Relaxed structures from a DFT study of interstitial Be in Si (Fd-3m)

They can include metastable forms and reference structures, such as a clean host or a free molecule. Learned potentials proposed many of the starting structures, and made any amorphous part.

A periodic cell (BeSi256, charge +2), relaxed in HSE06:
257
Lattice="-10.8781 10.8781 10.8781 10.8781 -10.8781 10.8781 10.8781 10.8781 -10.8781" pbc="T T T"
Si 9.506 9.508 -9.507
Si 10.882 8.154 -8.154
Si 8.16 10.881 -8.152
Si 9.515 6.799 -6.798
Si 6.795 9.518 -6.796
Si 5.442 5.439 -5.439
Si 10.875 5.439 -5.438
Si 8.159 8.16 -5.439
Si 5.439 10.878 -5.436
Si 4.086 4.078 -4.078
Si 9.515 4.08 -4.08
Si 14.953 4.094 -4.093
Si 6.799 6.8 -4.079
Si 12.235 6.799 -4.082
Si 4.079 9.519 -4.076
Si 9.518 9.518 -4.078
Si 6.797 12.237 -4.076
Si 4.078 14.958 -4.078
Si 5.444 2.72 -2.719
Si 10.871 2.72 -2.719
Si 16.3 2.72 -2.719
Be 19.032 2.72 -2.716
Si 2.725 5.437 -2.721
Si 8.158 5.441 -2.719
Si 13.59 5.437 -2.717
Si 5.438 8.157 -2.72
Si 10.877 8.157 -2.718
Si 8.158 10.877 -2.719
Si 5.437 13.598 -2.719
Si 2.718 16.317 -2.718
Si 4.086 1.361 -1.361
Si 9.515 1.359 -1.359
Si 6.801 4.08 -1.359
Si 12.23 4.078 -1.361
Si 4.081 6.799 -1.356
Si 9.517 6.8 -1.359
Si 1.359 9.521 -1.356
Si 6.798 9.517 -1.36
Si 4.078 12.238 -1.36
Si 1.36 14.957 -1.359
Si 14.953 1.346 -1.345
Si 1.363 4.094 -1.345
Si 0.038 -0.039 0.04
Si 5.442 0 0.001
Si 10.875 0 0
Si 16.306 -0.011 0.011
Si 2.725 2.717 -0.002
Si 8.158 2.72 0.002
Si 13.59 2.722 -0.002
Si 5.441 5.439 0
Si 10.874 5.439 0.001
Si 0.011 5.45 0.011
Si 2.721 8.161 -0.001
Si 8.157 8.16 0
Si -0.001 10.881 0
Si 5.438 10.878 -0.003
Si 2.72 13.597 0
Si 0 16.314 0.001
Si 4.08 -1.357 1.358
Si 9.515 -1.36 1.36
Si 14.946 -1.37 1.37
Si 17.662 1.346 1.364
Si 1.37 1.372 1.371
Si 6.799 1.36 1.361
Si 12.235 1.356 1.36
Si -1.346 4.094 1.364
Si 4.081 4.083 1.36
Si 9.517 4.079 1.361
Si 14.946 4.067 1.371
Si 1.369 6.809 1.37
Si 6.801 6.799 1.36
Si 12.235 6.797 1.358
Si -1.357 9.521 1.36
Si 4.081 9.521 1.358
Si 9.521 9.518 1.358
Si 1.359 12.241 1.36
Si 6.799 12.239 1.353
Si -1.36 14.957 1.361
Si 4.078 14.961 1.358
Si 1.357 17.675 1.358
Si 5.44 -2.717 2.718
Si 10.882 -2.715 2.716
Si 16.318 -2.722 2.722
Si 2.723 -0.005 2.724
Si 8.159 0 2.721
Si 13.595 0.001 2.722
Si -0.003 2.717 2.726
Si 5.438 2.719 2.719
Si 10.877 2.72 2.719
Si 16.319 2.722 2.726
Si -2.722 5.437 2.726
Si 2.721 5.438 2.722
Si 8.157 5.439 2.721
Si 13.593 5.444 2.724
Si -0.002 8.161 2.722
Si 5.434 8.155 2.716
Si 10.876 8.156 2.718
Si 2.715 10.873 2.716
Si 8.156 10.881 2.713
Si -0.001 13.597 2.721
Si 5.441 13.596 2.713
Si -2.719 16.317 2.719
Si 2.717 16.316 2.718
Si 4.068 -4.069 4.069
Si 9.506 -4.069 4.069
Si 14.958 -4.082 4.082
Si 1.357 -1.358 4.081
Si 6.795 -1.358 4.08
Si 12.235 -1.358 4.082
Si -1.362 1.361 4.087
Si 4.079 1.363 4.08
Si 9.518 1.36 4.079
Si 14.957 1.356 4.082
Si -4.079 4.078 4.087
Si 1.359 4.083 4.082
Si 6.798 4.079 4.079
Si 12.237 4.077 4.08
Si -1.357 6.799 4.082
Si 4.081 6.797 4.082
Si 9.521 6.797 4.079
Si -4.077 9.519 4.08
Si 1.357 9.521 4.082
Si 6.81 9.508 4.069
Si -1.361 12.238 4.079
Si 4.068 12.25 4.069
Si -4.079 14.958 4.079
Si 1.357 14.961 4.08
Si 5.427 -5.428 5.428
Si 10.916 -5.4 5.401
Si 2.717 -2.717 5.441
Si 8.16 -2.713 5.442
Si 13.601 -2.715 5.435
Si 0 0 5.443
Si 5.439 0.002 5.44
Si 10.878 0.003 5.439
Si -2.72 2.72 5.445
Si 2.718 2.719 5.439
Si 8.158 2.72 5.438
Si 13.598 2.72 5.439
Si -5.44 5.439 5.443
Si -0.001 5.439 5.442
Si 5.438 5.436 5.439
Si 10.877 5.437 5.44
Si -2.721 8.157 5.439
Si 2.715 8.154 5.435
Si 8.156 8.152 5.442
Si 5.399 10.839 5.401
Si -5.437 10.878 5.44
Si -0.004 10.878 5.439
Si -2.72 13.598 5.438
Si 2.712 13.596 5.442
Si 9.546 -6.771 6.771
Si 6.784 -4.075 6.785
Si 12.248 -4.069 6.811
Si 4.078 -1.358 6.796
Si 9.517 -1.353 6.8
Si 1.36 1.36 6.8
Si 6.797 1.363 6.798
Si 12.238 1.36 6.799
Si -1.36 4.08 6.802
Si 4.078 4.079 6.799
Si 9.518 4.077 6.798
Si -4.08 6.8 6.8
Si 1.359 6.799 6.802
Si 6.799 6.792 6.8
Si 12.237 6.797 6.796
Si -6.797 9.518 6.796
Si -1.361 9.517 6.799
Si 4.068 9.508 6.811
Si 9.532 9.515 6.785
Si -4.077 12.237 6.798
Si 1.352 12.239 6.8
Si 6.77 12.209 6.77
Si 10.895 -8.159 8.159
Si 8.158 -5.422 8.159
Si 5.441 -2.713 8.161
Si 10.875 -2.713 8.157
Si 2.72 0 8.16
Si 8.158 0.006 8.159
Si 13.596 0 8.158
Si 0.001 2.72 8.159
Si 5.437 2.72 8.159
Si 10.879 2.72 8.159
Si -2.72 5.441 8.159
Si 2.72 5.439 8.158
Si 8.158 5.433 8.159
Si -5.44 8.16 8.16
Si -0.001 8.16 8.158
Si 5.441 8.152 8.157
Si 10.875 8.152 8.161
Si -8.153 10.881 8.161
Si -2.72 10.877 8.159
Si 2.712 10.881 8.157
Si 8.158 10.861 8.159
Si 9.547 -9.547 9.547
Si 6.769 -6.769 9.548
Si 4.068 -4.068 9.507
Si 9.532 -4.075 9.533
Si 1.359 -1.359 9.516
Si 6.799 -1.353 9.518
Si -1.36 1.359 9.516
Si 4.078 1.36 9.519
Si 9.519 1.363 9.52
Si -4.081 4.08 9.516
Si 1.36 4.079 9.518
Si 6.797 4.077 9.52
Si -6.799 6.799 9.516
Si -1.36 6.8 9.518
Si 4.078 6.797 9.522
Si 9.516 6.792 9.518
Si -9.509 9.508 9.507
Si -4.079 9.517 9.519
Si 1.357 9.518 9.522
Si 6.784 9.514 9.533
Si 8.158 -8.159 10.895
Si 5.399 -5.4 10.918
Si 2.715 -2.715 10.883
Si 8.156 -2.713 10.876
Si -0.001 0 10.876
Si 5.438 0.003 10.879
Si -2.72 2.72 10.872
Si 2.718 2.72 10.879
Si 8.158 2.72 10.88
Si -5.44 5.439 10.876
Si 0 5.439 10.875
Si 5.438 5.437 10.878
Si -8.155 8.154 10.883
Si -2.719 8.157 10.878
Si 2.717 8.156 10.877
Si 8.16 8.152 10.876
Si 6.81 -4.068 12.249
Si 4.081 -1.358 12.236
Si 1.359 1.357 12.236
Si 6.798 1.36 12.239
Si -1.362 4.078 12.231
Si 4.079 4.077 12.238
Si -4.083 6.799 12.236
Si 1.357 6.797 12.237
Si 6.795 6.797 12.238
Si 5.434 -2.715 13.602
Si 2.721 0.002 13.596
Si 8.157 0 13.597
Si -0.003 2.722 13.592
Si 5.438 2.72 13.599
Si -2.718 5.437 13.591
Si 2.723 5.444 13.594
Si 1.369 -1.37 14.947
Si 1.369 4.068 14.947
Si 4.081 -4.081 14.96
Si -1.346 1.345 14.954
Si 4.081 1.357 14.958
Si -4.094 4.094 14.954
Si 2.721 -2.722 16.319
Si 0.01 -0.011 16.306
Si -2.72 2.72 16.3
Si 2.725 2.722 16.32
Si 1.363 1.345 17.663

A periodic cell (BeSi256, charge +1, net moment 1 μB), relaxed in HSE06:
257
Lattice="-10.8781 10.8781 10.8781 10.8781 -10.8781 10.8781 10.8781 10.8781 -10.8781" pbc="T T T"
Si 9.52 9.514 -9.514
Si 10.878 8.156 -8.156
Si 8.165 10.868 -8.146
Si 9.513 6.8 -6.8
Si 6.796 9.514 -6.792
Si 5.44 5.437 -5.437
Si 10.87 5.442 -5.442
Si 8.157 8.157 -5.435
Si 4.083 4.078 -4.078
Si 9.515 4.081 -4.081
Si 14.922 4.102 -4.102
Si 6.798 6.798 -4.077
Si 12.224 6.81 -4.086
Si 9.514 9.52 -4.078
Si 6.796 12.237 -4.079
Si 4.08 14.955 -4.079
Si 5.441 2.718 -2.718
Si 10.873 2.721 -2.721
Si 16.26 2.737 -2.737
Si 2.723 5.436 -2.72
Si 8.157 5.44 -2.717
Si 13.575 5.451 -2.724
Si 5.438 8.159 -2.72
Si 10.871 8.164 -2.717
Si 8.156 10.879 -2.719
Si 5.437 13.596 -2.72
Si 2.721 16.314 -2.721
Si 4.086 1.357 -1.357
Si 9.515 1.362 -1.361
Si 6.798 4.081 -1.359
Si 12.233 4.079 -1.362
Si 4.079 6.8 -1.36
Si 9.517 6.8 -1.357
Si 6.798 9.518 -1.36
Si 4.077 12.236 -1.36
Si 14.97 1.333 -1.333
Si 1.381 4.074 -1.348
Si 0.007 -0.007 0.008
Si 5.443 -0.001 0.002
Si 10.878 0.004 -0.004
Si 16.338 -0.018 0.019
Si 2.731 2.712 0.011
Si 8.158 2.722 -0.001
Si 13.601 2.723 -0.005
Si 0.018 5.418 0.019
Si 5.439 5.442 0.002
Si 10.877 5.439 0.002
Si 2.719 8.158 0
Si 8.157 8.162 0.004
Si 5.438 10.877 -0.001
Si 2.714 13.596 -0.006
Si 0.001 16.312 0.002
Si 4.068 14.965 1.347
Si 4.078 -1.357 1.358
Si 9.517 -1.355 1.355
Si 14.955 -1.366 1.367
Si 17.681 1.348 1.382
Si 1.363 1.357 1.364
Si 6.799 1.363 1.358
Si 12.241 1.358 1.356
Si -1.349 4.074 1.382
Si 4.085 4.081 1.365
Si 9.517 4.079 1.36
Si 14.962 4.076 1.356
Si 1.366 6.8 1.367
Si 6.799 6.802 1.363
Si 12.237 6.799 1.359
Si 4.079 9.52 1.36
Si 9.519 9.522 1.364
Si 1.354 12.239 1.355
Si 6.798 12.241 1.356
Si 1.357 17.678 1.358
Si 5.436 -2.715 2.715
Si 10.879 -2.713 2.713
Si 16.317 -2.724 2.724
Si 2.721 -0.001 2.722
Si 8.16 0.006 2.715
Si 13.598 0 2.72
Si 0.01 2.712 2.733
Si 5.442 2.721 2.722
Si 10.881 2.72 2.717
Si 16.319 2.72 2.724
Si -2.721 5.436 2.724
Si 2.723 5.438 2.724
Si 8.157 5.439 2.72
Si 13.601 5.441 2.716
Si -0.001 8.158 2.72
Si 5.437 8.162 2.723
Si 10.877 8.159 2.721
Si 2.712 10.877 2.713
Si 8.154 10.884 2.724
Si -0.007 13.596 2.715
Si 5.426 13.603 2.697
Si -2.722 16.314 2.722
Si 2.714 16.32 2.715
Si 4.071 -4.072 4.072
Si 9.496 -4.061 4.061
Si 14.956 -4.083 4.083
Si 1.357 -1.357 4.079
Si 12.236 -1.359 4.08
Si 6.791 -1.347 4.069
Si -1.358 1.357 4.087
Si 4.077 1.365 4.078
Si 9.52 1.36 4.078
Si 14.955 1.36 4.08
Si -4.079 4.078 4.084
Si 1.364 4.081 4.086
Si 6.8 4.079 4.081
Si 12.24 4.079 4.076
Si -1.361 6.8 4.08
Si 4.082 6.799 4.083
Si 9.517 6.798 4.078
Si 1.359 9.52 4.08
Si 6.802 9.523 4.085
Si -1.361 12.236 4.078
Si 4.06 12.259 4.061
Si -4.08 14.955 4.081
Si 1.346 14.965 4.069
Si 5.433 -5.433 5.434
Si 10.864 -5.412 5.412
Si 2.714 -2.715 5.437
Si 8.153 -2.697 5.427
Si 13.593 -2.723 5.438
Si 0.001 -0.001 5.444
Si 5.435 0.008 5.436
Si 10.879 0.001 5.439
Si 16.314 -0.001 5.44
Si -2.719 2.718 5.442
Si 2.72 2.721 5.443
Si 8.16 2.72 5.438
Si 13.597 2.72 5.439
Si -5.438 5.438 5.441
Si 0 5.442 5.44
Si 5.44 5.437 5.441
Si 10.879 5.439 5.437
Si -2.721 8.159 5.439
Si 2.722 8.162 5.438
Si 8.157 8.155 5.442
Si -0.002 10.877 5.439
Si 5.411 10.891 5.412
Si -2.721 13.596 5.438
Si 2.696 13.603 5.427
Si 9.574 -6.816 6.816
Si 12.233 -4.085 6.803
Si 6.776 -4.044 6.777
Si 9.515 -1.356 6.799
Si 14.953 -1.363 6.8
Si 4.068 -1.347 6.792
Si 1.357 1.363 6.8
Si 6.796 1.363 6.798
Si 12.237 1.36 6.799
Si -1.36 4.081 6.799
Si 4.08 4.079 6.801
Si 9.518 4.079 6.797
Si -4.078 6.798 6.799
Si 1.362 6.802 6.8
Si 6.8 6.795 6.801
Si 12.242 6.793 6.797
Si -6.794 9.514 6.797
Si -1.361 9.518 6.799
Si 4.084 9.523 6.803
Si 9.529 9.496 6.804
Si -4.08 12.237 6.797
Si 1.355 12.241 6.799
Si 6.815 12.181 6.816
Be 7.478 -7.479 7.479
Si 8.141 -5.382 8.142
Si 10.912 -8.181 8.181
Si 5.426 -2.697 8.154
Si 10.872 -2.723 8.155
Si 2.714 0.006 8.161
Si 8.156 0.004 8.157
Si 13.594 -0.003 8.158
Si -0.002 2.722 8.159
Si 5.437 2.72 8.161
Si 10.876 2.72 8.157
Si -2.718 5.44 8.158
Si 2.719 5.439 8.158
Si 8.159 5.436 8.16
Si 10.888 8.146 8.166
Si -5.436 8.157 8.158
Si 0.003 8.162 8.158
Si 5.441 8.155 8.158
Si 8.18 10.843 8.181
Si -8.147 10.868 8.166
Si -2.72 10.879 8.157
Si 2.723 10.884 8.155
Si 9.523 -9.524 9.524
Si 4.06 -4.061 9.497
Si 9.544 -4.092 9.545
Si 1.354 -1.355 9.518
Si 6.798 -1.356 9.516
Si 12.233 -1.363 9.52
Si -1.362 1.362 9.517
Si 4.077 1.36 9.521
Si 9.516 1.362 9.517
Si -4.082 4.081 9.516
Si 1.359 4.079 9.518
Si 6.796 4.079 9.52
Si 12.235 4.078 9.515
Si -6.801 6.8 9.514
Si -1.358 6.8 9.518
Si 4.077 6.798 9.518
Si 9.52 6.792 9.521
Si -9.515 9.514 9.521
Si -4.079 9.52 9.515
Si 1.363 9.522 9.52
Si 6.803 9.496 9.53
Si 6.815 -6.816 9.575
Si 8.18 -8.181 10.913
Si 5.411 -5.412 10.865
Si 2.712 -2.713 10.88
Si 8.154 -2.724 10.873
Si -0.005 0.004 10.879
Si 5.438 0.001 10.88
Si 10.873 0 10.874
Si -2.722 2.721 10.874
Si 2.716 2.72 10.882
Si 8.156 2.72 10.877
Si -5.443 5.442 10.871
Si 0.001 5.439 10.878
Si 5.436 5.439 10.88
Si 8.165 8.146 10.889
Si -8.157 8.156 10.879
Si -2.718 8.164 10.872
Si 2.72 8.159 10.878
Si 6.802 -4.085 12.234
Si 4.079 -1.359 12.237
Si 9.519 -1.363 12.234
Si 1.355 1.358 12.242
Si 6.798 1.36 12.238
Si -1.363 4.079 12.234
Si 4.075 4.079 12.241
Si 9.514 4.078 12.236
Si -4.087 6.81 12.225
Si 1.358 6.799 12.238
Si 6.796 6.793 12.243
Si 5.437 -2.723 13.594
Si 2.719 0 13.599
Si 8.157 -0.003 13.595
Si -0.006 2.723 13.602
Si 5.438 2.72 13.598
Si 2.715 5.441 13.602
Si -2.725 5.451 13.575
Si -4.103 4.102 14.923
Si 4.082 -4.083 14.957
Si 1.366 -1.366 14.956
Si 6.799 -1.363 14.954
Si -1.334 1.333 14.971
Si 4.079 1.36 14.956
Si 1.355 4.076 14.963
Si 2.723 -2.724 16.318
Si 0.018 -0.018 16.339
Si 5.439 -0.001 16.315
Si -2.738 2.737 16.261
Si 2.723 2.72 16.32
Si 1.381 1.348 17.682

A periodic cell (BeSi256, charge +2), relaxed in DD-r2SCAN (8.5% exact exchange):
257
Lattice="-10.8755 10.8755 10.8755 10.8755 -10.8755 10.8755 10.8755 10.8755 -10.8755" pbc="T T T"
Si 9.504 9.506 -9.505
Si 10.879 8.152 -8.152
Si 8.158 10.878 -8.15
Si 9.513 6.797 -6.797
Si 6.793 9.516 -6.795
Si 5.44 5.438 -5.438
Si 10.872 5.438 -5.437
Si 8.157 8.158 -5.437
Si 5.437 10.876 -5.435
Si 4.084 4.077 -4.077
Si 9.513 4.079 -4.079
Si 14.949 4.093 -4.092
Si 6.797 6.798 -4.078
Si 12.232 6.797 -4.081
Si 4.078 9.516 -4.075
Si 9.515 9.515 -4.077
Si 6.796 12.234 -4.075
Si 4.077 14.954 -4.077
Si 5.443 2.719 -2.719
Si 10.869 2.719 -2.719
Si 16.295 2.719 -2.719
Si 2.725 5.436 -2.721
Si 8.156 5.439 -2.719
Si 13.587 5.436 -2.716
Si 5.437 8.155 -2.719
Si 10.875 8.155 -2.718
Si 8.156 10.874 -2.719
Si 5.436 13.594 -2.719
Si 2.717 16.313 -2.718
Si 4.084 1.361 -1.36
Si 9.513 1.359 -1.358
Si 6.799 4.079 -1.358
Si 12.227 4.077 -1.36
Si 4.08 6.797 -1.356
Si 9.515 6.798 -1.359
Si 1.359 9.518 -1.356
Si 6.796 9.515 -1.36
Si 4.077 12.235 -1.36
Si 1.36 14.953 -1.359
Si 14.949 1.345 -1.345
Si 1.363 4.093 -1.345
Si 0.037 -0.038 0.038
Si 5.44 0 0.001
Si 10.872 0 0
Si 16.302 -0.011 0.011
Si 2.725 2.717 -0.002
Si 8.156 2.719 0.002
Si 13.587 2.721 -0.002
Si 0.01 5.449 0.011
Si 5.439 5.438 0
Si 10.871 5.438 0.001
Si 2.72 8.159 -0.001
Si 8.155 8.158 0
Si -0.001 10.878 0
Si 5.437 10.875 -0.003
Si 2.719 13.594 0
Si 0 16.31 0.001
Si 4.079 -1.357 1.358
Si 9.512 -1.359 1.36
Si 14.943 -1.37 1.37
Si 17.658 1.345 1.364
Si 1.369 1.371 1.37
Si 6.797 1.359 1.361
Si 12.232 1.356 1.36
Si -1.346 4.093 1.364
Si 4.08 4.082 1.36
Si 9.515 4.078 1.361
Si 14.943 4.067 1.37
Si 1.369 6.807 1.37
Si 6.799 6.797 1.36
Si 12.232 6.795 1.358
Si -1.357 9.518 1.36
Si 4.08 9.518 1.358
Si 9.519 9.516 1.358
Si 1.358 12.238 1.36
Si 6.798 12.236 1.353
Si -1.36 14.953 1.361
Si 4.077 14.957 1.358
Si 1.356 17.671 1.358
Si 5.438 -2.717 2.717
Si 10.879 -2.715 2.715
Si 16.314 -2.721 2.721
Si 2.722 -0.005 2.723
Si 8.157 0 2.72
Si 13.591 0.001 2.721
Si -0.003 2.717 2.726
Si 5.437 2.718 2.718
Si 10.875 2.72 2.718
Si 16.315 2.721 2.726
Si -2.722 5.436 2.726
Si 2.72 5.436 2.721
Si 8.155 5.438 2.72
Si 13.589 5.442 2.723
Si -0.002 8.159 2.721
Si 5.432 8.152 2.715
Si 10.873 8.154 2.717
Si 2.714 10.871 2.715
Si 8.154 10.878 2.713
Si -0.001 13.594 2.72
Si 5.439 13.592 2.713
Si -2.719 16.313 2.718
Si 2.716 16.312 2.717
Si 4.067 -4.068 4.068
Si 9.504 -4.068 4.068
Si 14.955 -4.081 4.081
Si 1.356 -1.357 4.08
Si 6.793 -1.357 4.079
Si 12.232 -1.358 4.081
Si -1.361 1.361 4.086
Si 4.078 1.362 4.079
Si 9.515 1.36 4.078
Si 14.953 1.356 4.081
Si -4.078 4.077 4.086
Si 1.359 4.082 4.081
Si 6.796 4.078 4.078
Si 12.234 4.076 4.079
Si -1.357 6.797 4.081
Si 4.08 6.795 4.081
Si 9.519 6.795 4.079
Si -4.076 9.516 4.079
Si 1.357 9.518 4.081
Si 6.808 9.506 4.068
Si -1.361 12.235 4.078
Si 4.067 12.246 4.068
Si -4.079 14.954 4.078
Si 1.356 14.957 4.079
Si 5.426 -5.427 5.427
Si 10.913 -5.4 5.4
Si 2.716 -2.717 5.44
Si 8.158 -2.712 5.44
Si 13.598 -2.715 5.433
Si 0 0 5.441
Si 5.437 0.002 5.438
Si 10.875 0.003 5.438
Si -2.72 2.719 5.444
Si 2.717 2.718 5.438
Si 8.156 2.719 5.437
Si 13.595 2.72 5.438
Si -5.439 5.438 5.441
Si -0.001 5.438 5.44
Si 5.437 5.434 5.438
Si 10.875 5.435 5.438
Si -2.721 8.155 5.438
Si 2.714 8.152 5.433
Si 8.154 8.15 5.44
Si 5.399 10.837 5.4
Si -5.436 10.876 5.438
Si -0.004 10.875 5.438
Si -2.72 13.594 5.437
Si 2.712 13.592 5.44
Si 9.543 -6.77 6.77
Si 6.782 -4.074 6.783
Si 12.245 -4.068 6.809
Si 4.077 -1.357 6.794
Si 9.514 -1.353 6.799
Si 1.36 1.359 6.798
Si 6.796 1.362 6.797
Si 12.235 1.36 6.798
Si -1.359 4.079 6.8
Si 4.077 4.078 6.798
Si 9.516 4.076 6.797
Si -4.079 6.798 6.798
Si 1.358 6.797 6.8
Si 6.798 6.79 6.799
Si 12.234 6.795 6.794
Si -6.796 9.516 6.794
Si -1.361 9.515 6.798
Si 4.067 9.506 6.809
Si 9.53 9.512 6.783
Si -4.076 12.234 6.797
Si 1.352 12.236 6.799
Si 6.769 12.207 6.77
Be 8.156 -8.157 8.157
Si 10.892 -8.157 8.157
Si 8.156 -5.42 8.157
Si 5.439 -2.712 8.159
Si 10.873 -2.712 8.155
Si 2.719 0 8.158
Si 8.156 0.006 8.157
Si 13.592 0 8.156
Si 0.001 2.719 8.157
Si 5.436 2.719 8.157
Si 10.876 2.719 8.157
Si -2.72 5.439 8.157
Si 2.719 5.438 8.156
Si 8.156 5.432 8.157
Si 5.439 8.15 8.155
Si -5.439 8.158 8.158
Si -0.001 8.158 8.156
Si 10.873 8.15 8.159
Si -8.151 10.878 8.159
Si -2.72 10.874 8.157
Si 2.712 10.878 8.155
Si 8.156 10.858 8.157
Si 9.543 -9.544 9.544
Si 6.769 -6.77 9.544
Si 4.067 -4.068 9.505
Si 9.53 -4.074 9.531
Si 1.358 -1.359 9.514
Si 6.798 -1.353 9.515
Si -1.359 1.359 9.514
Si 4.077 1.36 9.516
Si 9.516 1.362 9.517
Si -4.08 4.079 9.514
Si 1.359 4.078 9.516
Si 6.796 4.076 9.517
Si -6.798 6.797 9.514
Si -1.36 6.798 9.516
Si 4.077 6.795 9.52
Si 9.514 6.79 9.515
Si -9.507 9.506 9.505
Si -4.079 9.515 9.516
Si 1.356 9.516 9.52
Si 6.782 9.512 9.531
Si 8.156 -8.157 10.893
Si 5.399 -5.4 10.914
Si 2.714 -2.715 10.881
Si 8.154 -2.712 10.874
Si -0.001 0 10.874
Si 5.437 0.003 10.876
Si -2.72 2.719 10.87
Si 2.717 2.72 10.876
Si 8.156 2.719 10.877
Si -5.438 5.438 10.874
Si 0 5.438 10.873
Si 5.437 5.435 10.876
Si 8.158 8.15 10.874
Si -8.153 8.152 10.881
Si -2.719 8.155 10.876
Si 2.716 8.154 10.874
Si 6.808 -4.068 12.246
Si 4.08 -1.358 12.233
Si 1.359 1.356 12.233
Si 6.796 1.36 12.236
Si -1.361 4.077 12.228
Si 4.078 4.075 12.235
Si -4.082 6.797 12.233
Si 1.356 6.795 12.234
Si 6.793 6.795 12.236
Si 5.432 -2.715 13.599
Si 2.72 0.001 13.593
Si 8.155 0 13.594
Si -0.003 2.721 13.588
Si 5.437 2.72 13.596
Si -2.717 5.436 13.588
Si 2.722 5.442 13.591
Si 1.369 -1.37 14.944
Si -1.346 1.345 14.95
Si -4.093 4.093 14.95
Si 1.369 4.067 14.944
Si 4.08 -4.081 14.956
Si 4.08 1.356 14.954
Si 2.72 -2.721 16.315
Si 0.01 -0.011 16.303
Si -2.72 2.719 16.296
Si 2.725 2.721 16.316
Si 1.363 1.345 17.659
